Relaxed crystal structures

SrRuO3 (Pm-3m), relaxed in r2SCAN:
{"group": "Pm-3m", "cell": {"a": 3.938}, "sites": [["Sr", "1a", 0, 0, 0], ["Ru", "1b", 0.5, 0.5, 0.5], ["O", "3c", 0, 0.5, 0.5]]}
